Relaxed structures: P4/mmm K2PtCl4(001) on P3221 SiO2(10-11)

2 cells of K2PtCl4(001) on 3 of SiO2(10-11), with [1-10] along [1-10-1]; the film is strained by +4.9% and −1.9% in the plane and −0.8% along its normal. The learned potential PET-MAD placed the film on the substrate, for up to three pairs of terminations. DFT then relaxed up to 6 Å on each side of the interface, with the rest of the substrate held and the rest of the film rigid, and the same atoms of each slab alone.

The interface (40 Cl, 20 K, 108 O, 10 Pt and 54 Si atoms), relaxed in r2SCAN+rVV10:
232
Lattice="-7.311 -6.8404 0 7.311 -6.8404 0 0 0 56" pbc="T T F"
O -0.618 -11.086 6.605
O -3.055 -4.245 6.605
O 1.819 -4.245 6.605
Si -1.241 -10.576 7.898
Si -3.678 -3.736 7.898
Si 1.196 -3.736 7.898
O -1.223 -8.845 8.097
O 3.651 -8.845 8.097
O 1.214 -2.004 8.097
O -2.802 -10.886 8.285
O 2.072 -10.886 8.285
O -0.365 -4.046 8.285
Si -1.845 -7.809 9.06
Si 3.029 -7.809 9.06
Si 0.592 -0.969 9.06
O -6.16 -6.359 9.156
O -1.286 -6.359 9.156
O 3.588 -6.359 9.156
Si 1.095 -11.535 9.347
O -0.416 -11.012 9.293
Si -1.342 -4.695 9.347
Si 3.532 -4.695 9.347
O -2.853 -4.172 9.293
O 2.021 -4.172 9.293
O -3.141 -8.167 9.902
O 1.733 -8.167 9.902
O -0.704 -1.326 9.902
O 1.631 -11.27 10.854
O -0.806 -4.429 10.854
O 4.068 -4.429 10.854
Si -3.751 -7.775 11.376
Si 1.123 -7.775 11.376
Si 5.997 -7.775 11.376
O -5.261 -8.377 11.471
O -0.387 -8.377 11.471
O 4.487 -8.377 11.471
O -3.767 -6.181 11.479
O 1.107 -6.181 11.479
O 5.981 -6.181 11.479
Si -4.716 -4.979 12.005
Si 0.158 -4.979 12.005
Si 5.032 -4.979 12.005
O -2.799 -8.429 12.492
O 2.075 -8.429 12.492
O -0.362 -1.588 12.492
O -1.33 -10.636 12.551
O -3.767 -3.795 12.551
O 1.107 -3.795 12.551
Si -1.305 -9.024 12.677
Si 3.569 -9.024 12.677
Si 1.132 -2.183 12.677
O -5.636 -5.576 13.187
O -0.762 -5.576 13.187
O 4.112 -5.576 13.187
O -0.762 -8.64 14.146
O 4.112 -8.64 14.146
O 1.675 -1.8 14.146
Si 1.132 -12.033 14.656
Si -1.305 -5.192 14.656
Si 3.569 -5.192 14.656
O 1.107 -10.421 14.782
O -1.33 -3.581 14.782
O 3.544 -3.581 14.782
O -0.345 -12.648 14.851
O -2.782 -5.807 14.851
O 2.092 -5.807 14.851
Si -4.701 -9.226 15.327
Si 0.173 -9.226 15.327
Si -2.264 -2.385 15.327
O -5.219 -5.804 15.804
O -0.345 -5.804 15.804
O 4.529 -5.804 15.804
O -3.767 -8.031 15.872
O 1.107 -8.031 15.872
O 5.981 -8.031 15.872
Si -3.742 -6.419 15.999
Si 1.132 -6.419 15.999
Si 6.006 -6.419 15.999
O -0.762 -9.812 16.509
O 4.112 -9.812 16.509
O 1.675 -2.971 16.509
O -0.762 -12.876 17.467
O -3.199 -6.035 17.467
O 1.675 -6.035 17.467
Si -1.305 -9.428 17.977
Si 3.569 -9.428 17.977
Si 1.132 -2.588 17.977
O -6.204 -7.816 18.104
O -1.33 -7.816 18.104
O 3.544 -7.816 18.104
O -2.782 -10.043 18.172
O 2.092 -10.043 18.172
O -0.345 -3.202 18.172
Si 0.173 -13.462 18.649
Si -2.264 -6.621 18.649
Si 2.61 -6.621 18.649
O -0.345 -10.04 19.125
O -2.782 -3.2 19.125
O 2.092 -3.2 19.125
O 1.107 -12.267 19.194
O -1.33 -5.426 19.194
O 3.544 -5.426 19.194
Si 1.132 -10.655 19.32
Si -1.305 -3.814 19.32
Si 3.569 -3.814 19.32
O -3.199 -7.207 19.831
O 1.675 -7.207 19.831
O 6.549 -7.207 19.831
O -3.199 -10.271 20.789
O 1.675 -10.271 20.789
O -0.762 -3.431 20.789
Si -3.843 -6.778 21.23
Si 1.047 -6.786 21.243
Si 5.91 -6.789 21.236
O -0.47 -7.352 21.321
O 4.397 -7.355 21.334
O -5.359 -7.342 21.299
O -1.347 -12.051 21.467
O -3.814 -5.207 21.507
O 1.085 -5.207 21.468
Si -2.273 -10.822 21.991
Si 2.565 -10.816 22.028
Si 0.168 -3.975 22.003
O 1.187 -2.766 22.323
O -1.258 -9.621 22.356
O 3.587 -9.616 22.375
Si -1.273 -8.045 22.549
O -2.915 -7.479 22.528
Si 1.159 -1.196 22.533
O -0.477 -0.637 22.542
Si 3.596 -8.042 22.571
O 1.962 -7.461 22.568
O 4.125 -4.395 23.223
O 1.658 -11.208 23.281
O -0.683 -4.379 23.288
O -5.343 -7.606 23.851
O -0.476 -7.621 23.876
O 4.421 -7.636 23.887
Si -3.767 -7.593 24.233
Si 1.092 -7.6 24.299
Si 5.997 -7.603 24.276
O -3.14 -8.996 24.602
O 1.725 -9.003 24.665
Si 3.82 -3.772 24.731
O -0.651 -2.149 24.651
Si 1.41 -10.623 24.826
Si -0.972 -3.771 24.814
O -3.285 -6.298 24.908
O 6.464 -6.298 24.948
O 1.555 -6.331 25.031
O 2.264 -3.892 25.015
O -2.531 -3.885 25.099
O -0.116 -10.752 25.231
O 2.408 -11.323 25.824
O 4.769 -4.474 25.761
O -0.04 -4.466 25.881
Si -3.358 -5.005 26.024
Si -1.027 -11.865 26.087
Si 1.525 -4.966 26.077
O -2.819 -5.377 27.393
O 2.177 -5.218 27.427
O -0.757 -12.263 27.527
K 4.524 -5.396 29.312
K -2.112 -5.453 29.798
Cl -0.597 -10.514 31.535
Cl 6.724 -7.227 31.543
Cl 3.456 -7.271 31.6
Cl 3.442 -3.617 31.621
Pt -2.19 -8.876 31.669
Pt 5.127 -8.86 31.664
Cl -0.509 -7.291 31.672
Cl -3.804 -7.234 31.692
Cl -3.804 -3.657 31.683
Cl -0.511 -3.612 31.677
K 1.469 -8.915 33.45
K 5.123 -5.452 33.547
K 1.459 -1.978 33.457
K -2.136 -5.447 33.632
Cl -0.466 -10.448 35.582
Pt -2.171 -8.869 35.584
Pt 5.14 -8.869 35.584
Cl -3.873 -7.288 35.585
Cl 3.438 -7.288 35.585
Cl -0.523 -7.23 35.585
Cl 6.788 -7.23 35.585
Cl -3.816 -3.672 35.578
Cl 3.495 -3.672 35.578
Cl -0.466 -3.608 35.582
K 1.484 -8.873 37.592
K -2.166 -5.448 37.591
K 5.146 -5.448 37.591
K 1.484 -2.032 37.592
Cl -0.466 -10.448 39.6
Pt -2.171 -8.869 39.601
Pt 5.14 -8.869 39.601
Cl -3.873 -7.288 39.603
Cl 3.438 -7.288 39.603
Cl -0.523 -7.23 39.602
Cl 6.788 -7.23 39.602
Cl -3.816 -3.672 39.596
Cl 3.495 -3.672 39.596
Cl -0.466 -3.608 39.6
K 1.484 -8.873 41.61
K -2.166 -5.448 41.608
K 5.146 -5.448 41.608
K 1.484 -2.032 41.61
Cl -0.466 -10.448 43.618
Pt -2.171 -8.869 43.619
Pt 5.14 -8.869 43.619
Cl -3.873 -7.288 43.62
Cl 3.438 -7.288 43.62
Cl -0.523 -7.23 43.62
Cl 6.788 -7.23 43.62
Cl -3.816 -3.672 43.614
Cl 3.495 -3.672 43.614
Cl -0.466 -3.608 43.618
K 1.486 -8.868 45.567
K 1.486 -2.027 45.567
K -2.169 -5.448 45.689
K 5.142 -5.448 45.689
Cl -0.499 -10.479 47.643
Pt -2.17 -8.87 47.622
Cl -0.499 -3.638 47.643
Pt -2.17 -2.029 47.622
Cl -3.836 -7.259 47.657
Cl 3.475 -7.259 47.657
Cl -0.511 -7.249 47.657
Cl 6.8 -7.249 47.657
Cl -3.829 -3.647 47.653
Cl 3.482 -3.647 47.653
K 1.486 -8.869 49.289
K 1.486 -2.028 49.289

The strained slab of P4/mmm K2PtCl4(001) alone (40 Cl, 20 K and 10 Pt atoms), relaxed in r2SCAN+rVV10:
70
Lattice="-7.311 -6.8404 0 7.311 -6.8404 0 0 0 33.6" pbc="T T F"
K -0.775 -8.243 7.106
K -0.775 -1.401 7.106
Pt -0.776 -11.668 8.841
Cl -2.436 -10.057 8.821
Cl 0.883 -10.057 8.823
Cl -6.428 -6.438 8.832
Cl -2.436 -6.437 8.827
Cl 0.883 -6.438 8.83
Cl 4.875 -6.438 8.829
Pt -0.776 -4.827 8.839
Cl -2.436 -3.216 8.819
Cl 0.883 -3.217 8.822
K -4.432 -4.825 10.74
K 2.877 -4.825 10.74
K -0.779 -8.25 10.88
K -0.778 -1.41 10.88
Pt -0.782 -11.667 12.832
Cl -2.485 -10.086 12.833
Cl 0.866 -10.028 12.833
Cl -2.427 -6.47 12.827
Cl 4.884 -6.47 12.827
Cl -6.388 -6.406 12.831
Cl 0.923 -6.406 12.831
Pt -0.782 -4.827 12.832
Cl -2.485 -3.246 12.833
Cl 0.866 -3.188 12.833
K -0.777 -8.246 14.839
K -4.438 -4.83 14.841
K 2.873 -4.83 14.841
K -0.777 -1.406 14.839
Pt -0.782 -11.667 16.85
Cl -2.427 -6.47 16.844
Cl 4.884 -6.47 16.844
Cl -6.388 -6.406 16.849
Cl 0.923 -6.406 16.849
Pt -0.782 -4.827 16.85
Cl -2.485 -10.086 16.851
Cl 0.866 -10.028 16.851
Cl -2.485 -3.246 16.851
Cl 0.866 -3.188 16.851
K -0.777 -8.246 18.857
K -4.438 -4.83 18.858
K 2.873 -4.83 18.858
K -0.777 -1.406 18.857
Pt -0.782 -11.667 20.867
Cl -2.485 -10.086 20.869
Cl 0.866 -10.028 20.869
Cl -2.427 -6.47 20.862
Cl 4.884 -6.47 20.862
Cl -6.388 -6.406 20.866
Cl 0.923 -6.406 20.866
Pt -0.782 -4.827 20.867
Cl -2.485 -3.246 20.869
Cl 0.866 -3.188 20.869
K -4.436 -4.826 22.816
K 2.875 -4.825 22.816
K -0.781 -8.246 22.937
K -0.781 -1.405 22.937
Pt -0.781 -11.667 24.871
Cl -2.448 -10.057 24.906
Cl 0.878 -10.047 24.906
Cl -6.422 -6.436 24.892
Cl -2.441 -6.445 24.901
Cl 0.89 -6.436 24.892
Cl 4.87 -6.445 24.901
Pt -0.781 -4.827 24.871
Cl -2.448 -3.217 24.906
Cl 0.878 -3.206 24.906
K -4.436 -4.826 26.537
K 2.875 -4.826 26.537

The interface (40 Cl, 20 K, 108 O, 10 Pt and 54 Si atoms), relaxed in r2SCAN+rVV10:
232
Lattice="-7.311 -6.8404 0 7.311 -6.8404 0 0 0 53.76" pbc="T T F"
O -4.094 -6.699 6.599
O 0.78 -6.699 6.599
O 5.654 -6.699 6.599
O -1.694 -8.196 6.745
O 3.18 -8.196 6.745
O 0.743 -1.355 6.745
Si -2.732 -6.988 7.209
Si 2.142 -6.988 7.209
Si 7.016 -6.988 7.209
O -3.172 -10.365 7.331
O 1.702 -10.365 7.331
O -0.735 -3.524 7.331
Si -1.994 -9.377 7.788
Si 2.88 -9.377 7.788
Si 0.443 -2.537 7.788
O 0.51 -12.634 7.943
O -1.927 -5.794 7.943
O 2.947 -5.794 7.943
Si 0.67 -11.102 8.336
Si -1.767 -4.262 8.336
Si 3.107 -4.262 8.336
O -0.741 -10.239 8.353
O -3.178 -3.399 8.353
O 1.696 -3.399 8.353
O -2.891 -8.199 8.787
O 1.983 -8.199 8.787
O -0.454 -1.358 8.787
O 1.455 -11.072 9.785
O -0.982 -4.232 9.785
O 3.892 -4.232 9.785
Si -3.702 -7.757 10.178
Si 1.172 -7.757 10.178
Si 6.046 -7.757 10.178
O -3.898 -6.143 10.156
O 0.976 -6.143 10.156
O 5.85 -6.143 10.156
O -5.158 -8.42 10.379
O -0.284 -8.42 10.379
O 4.59 -8.42 10.379
Si -4.792 -4.936 10.796
Si 0.082 -4.936 10.796
Si 4.956 -4.936 10.796
O -1.33 -10.636 11.374
O -2.744 -8.309 11.353
O 2.13 -8.309 11.353
O -3.767 -3.795 11.374
O 1.107 -3.795 11.374
O -0.307 -1.468 11.353
Si -1.305 -9.024 11.501
Si 3.569 -9.024 11.501
Si 1.132 -2.183 11.501
O -5.636 -5.576 12.011
O -0.762 -5.576 12.011
O 4.112 -5.576 12.011
O -0.762 -8.64 12.969
O 4.112 -8.64 12.969
O 1.675 -1.8 12.969
Si 1.132 -12.033 13.479
Si -1.305 -5.192 13.479
Si 3.569 -5.192 13.479
O 1.107 -10.421 13.606
O -1.33 -3.581 13.606
O 3.544 -3.581 13.606
O -0.345 -12.648 13.674
O -2.782 -5.807 13.674
O 2.092 -5.807 13.674
Si -4.701 -9.226 14.151
Si 0.173 -9.226 14.151
Si -2.264 -2.385 14.151
O -5.219 -5.804 14.628
O -0.345 -5.804 14.628
O 4.529 -5.804 14.628
O -3.767 -8.031 14.696
O 1.107 -8.031 14.696
O 5.981 -8.031 14.696
Si -3.742 -6.419 14.823
Si 1.132 -6.419 14.823
Si 6.006 -6.419 14.823
O -0.762 -9.812 15.333
O 4.112 -9.812 15.333
O 1.675 -2.971 15.333
O -0.762 -12.876 16.291
O -3.199 -6.035 16.291
O 1.675 -6.035 16.291
Si -1.305 -9.428 16.801
Si 3.569 -9.428 16.801
Si 1.132 -2.588 16.801
O -6.204 -7.816 16.928
O -1.33 -7.816 16.928
O 3.544 -7.816 16.928
O -2.782 -10.043 16.996
O 2.092 -10.043 16.996
O -0.345 -3.202 16.996
Si 0.173 -13.462 17.473
Si -2.264 -6.621 17.473
Si 2.61 -6.621 17.473
O -0.345 -10.04 17.949
O -2.782 -3.2 17.949
O 2.092 -3.2 17.949
O 1.107 -12.267 18.018
O -1.33 -5.426 18.018
O 3.544 -5.426 18.018
Si 1.132 -10.655 18.144
Si -1.305 -3.814 18.144
Si 3.569 -3.814 18.144
O -3.199 -7.207 18.654
O 1.675 -7.207 18.654
O 6.549 -7.207 18.654
O -3.199 -10.271 19.612
O 1.675 -10.271 19.612
O -0.762 -3.431 19.612
Si -3.77 -6.985 20.139
Si 5.981 -6.972 20.139
O -5.123 -7.88 20.191
O 4.625 -7.858 20.222
Si 1.139 -6.945 20.151
O -0.224 -7.81 20.307
O -4.059 -5.416 20.416
O 0.862 -5.371 20.42
O 5.648 -5.416 20.459
Si -2.539 -10.971 20.917
Si 2.36 -10.992 20.899
Si -0.062 -4.123 20.905
O -2.665 -7.501 21.216
O 2.237 -7.469 21.227
O -0.228 -0.649 21.2
Si 3.63 -8.251 21.43
Si 1.199 -1.371 21.434
O 3.344 -9.845 21.53
Si -1.258 -8.242 21.466
O -1.546 -9.838 21.555
O 0.883 -2.97 21.582
O 1.2 -11.546 21.884
O -1.218 -4.719 21.878
O 3.591 -4.615 21.922
O -5.319 -7.584 22.698
O 4.475 -7.754 22.776
O -0.494 -7.792 22.882
O -3.286 -5.757 23.314
O -0.815 -12.649 23.355
Si 0.538 -11.699 23.378
O 1.587 -5.771 23.363
Si -1.926 -4.851 23.357
Si 2.942 -4.833 23.41
Si -4.566 -6.629 23.831
O 0.264 -10.223 23.883
Si 0.326 -6.613 23.931
Si 5.213 -6.627 23.882
O -2.08 -3.368 23.922
O 2.711 -3.393 24.063
O -5.695 -5.593 24.317
O -0.849 -5.597 24.297
O 4.049 -5.61 24.276
Si 4.335 -8.967 24.402
Si -0.491 -8.964 24.507
O 2.838 -9.093 24.594
O 0.508 -7.757 25.039
O 5.369 -7.802 24.98
O -4.229 -7.736 24.953
Si 2.166 -2.225 25.011
O -1.884 -9.123 25.096
O 0.775 -2.283 25.602
K -1.039 -8.174 27.649
K -0.714 -1.432 27.593
Cl 0.768 -10.02 29.237
Pt -0.855 -11.665 29.28
Cl -2.563 -10.102 29.3
Cl 0.79 -6.461 29.328
Cl 4.831 -6.468 29.271
Cl -6.46 -6.387 29.293
Pt -0.84 -4.822 29.347
Cl 0.866 -3.26 29.337
Cl -2.475 -3.189 29.283
Cl -2.552 -6.381 29.399
K 2.829 -4.888 31.229
K -4.524 -4.749 31.22
K -0.811 -1.405 31.338
K -0.854 -8.269 31.355
Pt -0.838 -11.672 33.305
Cl -2.54 -10.092 33.307
Cl 0.81 -10.033 33.306
Cl -2.483 -6.475 33.3
Cl 4.828 -6.475 33.3
Cl -6.444 -6.411 33.304
Cl 0.867 -6.411 33.304
Pt -0.838 -4.832 33.305
Cl -2.54 -3.251 33.307
Cl 0.81 -3.193 33.306
K -0.833 -8.251 35.312
K -4.494 -4.835 35.314
K 2.817 -4.835 35.314
K -0.833 -1.411 35.312
Pt -0.838 -11.672 37.323
Cl -2.54 -10.092 37.324
Cl 0.81 -10.033 37.324
Cl -2.483 -6.475 37.318
Cl 4.828 -6.475 37.318
Cl -6.444 -6.411 37.322
Cl 0.867 -6.411 37.322
Pt -0.838 -4.832 37.323
Cl -2.54 -3.251 37.324
Cl 0.81 -3.193 37.324
K -0.833 -8.251 39.33
K -4.494 -4.835 39.332
K 2.817 -4.835 39.332
K -0.833 -1.411 39.33
Pt -0.838 -11.672 41.341
Cl -2.54 -10.092 41.342
Cl 0.81 -10.033 41.342
Cl -2.483 -6.475 41.335
Cl 4.828 -6.475 41.335
Cl -6.444 -6.411 41.34
Cl 0.867 -6.411 41.34
Pt -0.838 -4.832 41.341
Cl -2.54 -3.251 41.342
Cl 0.81 -3.193 41.342
K -4.492 -4.831 43.289
K 2.819 -4.831 43.289
K -0.836 -8.251 43.41
K -0.837 -1.41 43.41
Pt -0.837 -11.672 45.344
Pt -0.837 -4.832 45.344
Cl -2.503 -10.062 45.379
Cl 0.822 -10.052 45.379
Cl -6.477 -6.441 45.365
Cl -2.497 -6.45 45.375
Cl 0.834 -6.441 45.365
Cl 4.814 -6.45 45.375
Cl -2.503 -3.222 45.379
Cl 0.822 -3.211 45.379
K -4.492 -4.831 47.01
K 2.819 -4.831 47.01
